Relaxed crystal structures

BaSn2AsN (P3m1), relaxed in r2SCAN:
{"group": "P3m1", "cell": {"a": 4.488, "c": 8.164}, "sites": [["Ba", "1a", 0, 0, 0], ["Sn", "1a", 0, 0, 0.4899], ["Sn", "1b", "1/3", "2/3", 0.661], ["As", "1c", "2/3", "1/3", 0.3081], ["N", "1c", "2/3", "1/3", 0.0962]]}

BaSn2AsN (P21/c), relaxed in r2SCAN:
{"group": "P2_1/c", "cell": {"a": 10.076, "b": 7.983, "c": 6.582, "beta": 83.1}, "sites": [["Ba", "4e", 0.0027, 0.1225, 0.2693], ["N", "4e", 0.1791, 0.1394, 0.5572], ["As", "4e", 0.228, 0.6167, 0.5418], ["Sn", "4e", 0.3078, 0.17, 0.8236], ["Sn", "4e", 0.3394, 0.5686, 0.8999]]}

BaSn2AsN (P-3m1), relaxed in r2SCAN:
{"group": "P-3m1", "cell": {"a": 4.439, "c": 19.998}, "sites": [["Sn", "2d", "1/3", "2/3", 0.0308], ["Ba", "2c", 0, 0, 0.1491], ["As", "2d", "2/3", "1/3", 0.2532], ["Sn", "2d", "1/3", "2/3", 0.3194], ["N", "2c", 0, 0, 0.4726]]}

BaSn2AsN (Pc), relaxed in r2SCAN:
{"group": "Pc", "cell": {"a": 6.442, "b": 7.22, "c": 6.243, "beta": 91.75}, "sites": [["N", "2a", 0.055, -0.1211, 0], ["Sn", "2a", -0.0827, -0.1062, 0.3199], ["Sn", "2a", -0.07, 0.3697, 0.3421], ["As", "2a", 0.183, 0.351, 0.0104], ["Ba", "2a", 0.4243, -0.2458, 0.0531]]}

BaSn2AsN (C2/m), relaxed in r2SCAN:
{"group": "C2/m", "cell": {"a": 12.702, "b": 4.409, "c": 10.209, "beta": 82.13}, "sites": [["Sn", "4i", -0.0388, 0, 0.1432], ["N", "4i", 0.1148, 0, 0.0306], ["As", "4i", 0.432, 0, 0.2969], ["Ba", "4i", 0.6885, 0, 0.1536], ["Sn", "4i", 0.2238, 0, 0.4202]]}

BaSn2AsN (P-1), relaxed in r2SCAN:
{"group": "P-1", "cell": {"a": 6.894, "b": 6.862, "c": 7.325, "alpha": 118.63, "beta": 62.91, "gamma": 98.18}, "sites": [["N", "2i", 0.1054, 0.2032, 0.0257], ["Sn", "2i", 0.233, -0.1394, -0.1513], ["Sn", "2i", 0.2823, 0.4052, 0.2092], ["As", "2i", 0.3076, -0.2071, 0.164], ["Ba", "2i", -0.2333, -0.276, 0.334]]}

Ba3Sn2As4 (P2/m), relaxed in r2SCAN:
{"group": "P2/m", "cell": {"a": 7.769, "b": 4.455, "c": 9.054, "beta": 107.31}, "sites": [["Ba", "1e", 0.5, 0.5, 0], ["Ba", "1f", 0, 0.5, 0.5], ["Ba", "1g", 0.5, 0, 0.5], ["Sn", "2m", 0.0286, 0, 0.1623], ["As", "2n", 0.2455, 0.5, 0.2525], ["As", "2m", -0.2528, 0, 0.2564]]}

BaSn2AsN (P-1), relaxed in r2SCAN:
{"group": "P-1", "cell": {"a": 7.897, "b": 4.565, "c": 74.595, "alpha": 90.68, "beta": 88.59, "gamma": 90}, "sites": [["Ba", "1c", 0, 0.5, 0], ["Ba", "1d", 0.5, 0, 0], ["As", "2i", 0.1576, 0.0054, 0.0279], ["As", "2i", 0.6642, 0.5055, 0.0283], ["Sn", "2i", 0.8437, 0.0074, 0.0382], ["Ba", "2i", 0.3102, 0.511, 0.057], ["Sn", "2i", 0.7768, 0.0146, 0.0757], ["As", "2i", 0.9559, 0.5166, 0.0859], ["As", "2i", 0.4633, 0.0167, 0.0863], ["Ba", "2i", 0.621, 0.522, 0.114], ["Ba", "2i", 0.121, 0.022, 0.1137], ["As", "2i", 0.7784, 0.0275, 0.1422], ["As", "2i", 0.2842, 0.5276, 0.1425], ["Sn", "2i", 0.4633, 0.0294, 0.152], ["Ba", "2i", 0.9297, 0.533, 0.1709], ["Sn", "2i", 0.4007, 0.0366, 0.1896], ["As", "2i", 0.5732, 0.5388, 0.2004], ["As", "2i", 0.0874, 0.0387, 0.2006], ["Ba", "2i", 0.2364, 0.544, 0.228], ["Ba", "2i", 0.7493, 0.0439, 0.2266], ["Sn", "2i", 0.4073, 0.05, 0.2595], ["Sn", "2i", 0.8964, 0.5504, 0.2601], ["Sn", "2i", 0.0678, 0.053, 0.2741], ["Sn", "2i", 0.562, 0.553, 0.275], ["Sn", "2i", 0.0595, 0.0611, 0.3124], ["Sn", "2i", 0.5489, 0.5601, 0.3131], ["Sn", "2i", 0.7207, 0.0622, 0.3248], ["Sn", "2i", 0.2141, 0.564, 0.3269], ["Sn", "2i", 0.7048, 0.0679, 0.3628], ["Sn", "2i", 0.2194, 0.57, 0.3651], ["Sn", "2i", 0.3874, 0.0734, 0.3809], ["Sn", "2i", 0.866, 0.5705, 0.3767], ["Ba", "2i", 0.0243, 0.0745, 0.4047], ["N", "2i", 0.2865, 0.0586, 0.433], ["N", "2i", 0.3842, 0.0551, 0.4433], ["N", "2i", 0.9515, 0.6189, 0.4301], ["N", "2i", 0.9404, 0.4283, 0.4394], ["N", "2i", 0.1874, 0.5495, 0.475], ["N", "2i", 0.1512, 0.3786, 0.4845], ["N", "2i", 0.7152, 0.1185, 0.4793], ["N", "2i", 0.7737, -0.057, 0.4712]]}

BaSn2AsN (C2/c), relaxed in r2SCAN:
{"group": "C2/c", "cell": {"a": 12.928, "b": 6.557, "c": 13.998, "beta": 69.07}, "sites": [["N", "8f", 0.2631, 0.4477, 0.0506], ["Sn", "8f", 0.175, 0.167, 0.1067], ["Sn", "8f", 0.3434, 0.5162, 0.1577], ["As", "8f", 0.3364, 0.9467, 0.1633], ["Ba", "8f", 0.0917, 0.683, 0.0846]]}

BaSn2AsN (P-1), relaxed in r2SCAN:
{"group": "P-1", "cell": {"a": 7.837, "b": 4.531, "c": 56.431, "alpha": 90, "beta": 90.4, "gamma": 90}, "sites": [["Ba", "1c", 0, 0.5, 0], ["Ba", "1d", 0.5, 0, 0], ["As", "2i", 0.1678, 0, 0.0372], ["As", "2i", 0.6716, 0.5, 0.0377], ["Sn", "2i", 0.8538, 0.0001, 0.0506], ["Ba", "2i", 0.3276, 0.5001, 0.0756], ["Sn", "2i", 0.8059, 0.0001, 0.1004], ["As", "2i", 0.9818, 0.5001, 0.1148], ["As", "2i", 0.4938, 0.0001, 0.115], ["Ba", "2i", 0.6527, 0.5002, 0.1514], ["Ba", "2i", 0.165, 0.0001, 0.1494], ["Sn", "2i", 0.8343, 0.0002, 0.1936], ["Sn", "2i", 0.3205, 0.5002, 0.1938], ["Sn", "2i", 0.4968, 0.0002, 0.2121], ["Sn", "2i", 0.9927, 0.5002, 0.2143], ["Sn", "2i", 0.4978, 0.0002, 0.2627], ["Sn", "2i", 0.9969, 0.5003, 0.2646], ["Sn", "2i", 0.1688, 0.0003, 0.2835], ["Sn", "2i", 0.6609, 0.5003, 0.2831], ["Ba", "2i", 0.8333, 0.0003, 0.325], ["Ba", "2i", 0.3334, 0.5004, 0.326], ["As", "2i", 0.5028, 0.0004, 0.3618], ["As", "2i", 1.0006, 0.5003, 0.3615], ["Sn", "2i", 0.1687, 0.0005, 0.3846], ["Sn", "2i", 0.6703, 0.5003, 0.3848], ["N", "2i", 0.8734, 0.0975, 0.4451], ["N", "2i", 0.7838, 0.9186, 0.4488], ["N", "2i", 0.3732, 0.4031, 0.445], ["N", "2i", 0.2832, 0.5819, 0.4486], ["N", "2i", 0.5454, 0.0909, 0.4992], ["N", "2i", 0.0452, 0.4091, 0.499]]}

BaSn2AsN (P1), relaxed in r2SCAN:
{"group": "P1", "cell": {"a": 7.939, "b": 4.565, "c": 71.772, "alpha": 88.58, "beta": 92.88, "gamma": 90.01}, "sites": [["Ba", "1a", 0, 0.5, 0.0047], ["As", "1a", 0.1305, -0.0103, 0.0312], ["As", "1a", 0.6485, 0.4916, 0.0258], ["Sn", "1a", 0.8124, -0.0141, 0.039], ["Ba", "1a", 0.3353, 0.4787, 0.0588], ["Sn", "1a", 0.798, -0.0291, 0.0783], ["As", "1a", 0.9855, 0.4668, 0.0887], ["As", "1a", 0.4937, -0.0335, 0.0899], ["Ba", "1a", 0.6728, 0.4554, 0.1182], ["Ba", "1a", 0.1705, -0.0443, 0.1174], ["As", "1a", 0.8476, -0.056, 0.1477], ["As", "1a", 0.3546, 0.4438, 0.1478], ["Sn", "1a", 0.5399, -0.06, 0.1576], ["Ba", "1a", 1.0204, 0.4325, 0.1772], ["Sn", "1a", 0.5045, -0.0751, 0.1967], ["As", "1a", 0.6841, 0.4205, 0.2081], ["As", "1a", 0.1999, -0.0797, 0.2082], ["Ba", "1a", 0.3681, 0.4094, 0.2364], ["Ba", "1a", 0.8798, -0.09, 0.2351], ["Sn", "1a", 0.5608, -0.1032, 0.2688], ["Sn", "1a", 1.0514, 0.3967, 0.2691], ["Sn", "1a", 0.2319, -0.1094, 0.2849], ["Sn", "1a", 0.729, 0.3902, 0.2859], ["Ba", "1a", 0.9137, -0.1219, 0.3171], ["Ba", "1a", 0.4107, 0.3781, 0.3172], ["Sn", "1a", 0.5947, -0.1347, 0.3501], ["Sn", "1a", 1.0941, 0.3652, 0.3502], ["Sn", "1a", 0.2685, -0.1407, 0.3655], ["Sn", "1a", 0.7683, 0.3593, 0.3656], ["Sn", "1a", 0.2863, -0.1562, 0.4052], ["Sn", "1a", 0.7872, 0.3438, 0.4053], ["Sn", "1a", 0.9601, -0.1615, 0.4189], ["Sn", "1a", 0.4599, 0.3386, 0.4187], ["Sn", "1a", 0.9781, -0.177, 0.4587], ["Sn", "1a", 0.478, 0.3232, 0.4583], ["Sn", "1a", 0.6503, -0.1822, 0.4722], ["Sn", "1a", 1.1526, 0.3178, 0.4723], ["Sn", "1a", 0.3427, -0.2032, 0.5261], ["Sn", "1a", 0.8429, 0.2972, 0.525], ["Sn", "1a", 0.1714, 0.3023, 0.512], ["Sn", "1a", 0.6676, 0.8023, 0.5118], ["Sn", "1a", 0.0285, -0.2244, 0.5806], ["Sn", "1a", 0.5412, 0.2756, 0.5804], ["Sn", "1a", 0.8625, 0.2818, 0.5645], ["Sn", "1a", 0.3593, 0.7813, 0.5659], ["Ba", "1a", 0.7118, -0.2379, 0.6153], ["Ba", "1a", 1.2231, 0.2628, 0.6135], ["As", "1a", 0.3912, -0.2482, 0.6419], ["As", "1a", 0.9076, 0.2516, 0.6421], ["Sn", "1a", 1.0876, -0.2528, 0.6535], ["Ba", "1a", 0.5702, 0.2396, 0.6729], ["Sn", "1a", 1.0507, -0.2679, 0.6926], ["As", "1a", 0.7431, 0.7281, 0.7025], ["As", "1a", 0.2363, 0.2283, 0.7024], ["Ba", "1a", 0.4202, 0.7164, 0.7327], ["Ba", "1a", -0.082, 0.2167, 0.732], ["As", "1a", 0.6053, 0.2052, 0.7616], ["As", "1a", 0.0971, 0.7056, 0.7603], ["Sn", "1a", 0.7929, -0.2988, 0.772], ["Ba", "1a", 1.2554, 0.1933, 0.7914], ["Sn", "1a", 0.7785, -0.3139, 0.8112], ["As", "1a", 0.4603, 0.6823, 0.8191], ["As", "1a", -0.0576, 0.1805, 0.8244], ["Ba", "1a", 0.5909, 0.1721, 0.8455], ["N", "1a", 0.8418, 0.6583, 0.8668], ["N", "1a", 0.6392, 0.1373, 0.891], ["N", "1a", 0.3964, -0.2818, 0.8673], ["N", "1a", 0.332, 0.5326, 0.8741], ["N", "1a", 0.6592, 1.0812, 0.9059], ["N", "1a", 0.2237, 1.0541, 0.9079], ["N", "1a", 0.9433, 0.6646, 0.8777], ["N", "1a", 0.0981, 0.1419, 0.91], ["N", "1a", 0.7492, 1.0134, 0.9834], ["N", "1a", 0.6479, 1.0075, 0.9724], ["N", "1a", 0.1946, 0.9539, 0.9829], ["N", "1a", 0.2595, 0.1391, 0.9761], ["N", "1a", 0.9314, -0.4099, 0.9443], ["N", "1a", 0.9521, 0.5342, 0.9592], ["N", "1a", 0.4922, 0.5297, 0.9402], ["N", "1a", 0.3669, 0.6184, 0.9423]]}

BaSn2AsN (C2221), relaxed in r2SCAN:
{"group": "C222_1", "cell": {"a": 6.041, "b": 15.816, "c": 5.932}, "sites": [["Ba", "4a", 0.2428, 0, 0], ["Sn", "8c", 0.2258, 0.3582, 0.9866], ["As", "4b", 0, 0.2464, 0.25], ["N", "4b", 0, 0.5952, 0.25]]}

BaSn2AsN (Pna21), relaxed in r2SCAN:
{"group": "Pna2_1", "cell": {"a": 9.584, "b": 11.853, "c": 4.919}, "sites": [["Ba", "4a", 0.0621, 0.2064, 0], ["Sn", "4a", 0.1171, 0.5421, 0.2374], ["Sn", "4a", 0.2262, 0.94, 0.1881], ["As", "4a", 0.1907, 0.7302, 0.9739], ["N", "4a", 0.0811, 0.4304, 0.9154]]}

BaSn2AsN (Pna21), relaxed in r2SCAN+rVV10:
{"group": "Pna2_1", "cell": {"a": 9.542, "b": 11.783, "c": 4.869}, "sites": [["Ba", "4a", 0.0636, 0.2049, 0], ["Sn", "4a", 0.1173, 0.5433, 0.2446], ["Sn", "4a", 0.2248, 0.9407, 0.1954], ["As", "4a", 0.1886, 0.7314, 0.9738], ["N", "4a", 0.0816, 0.4298, 0.9228]]}
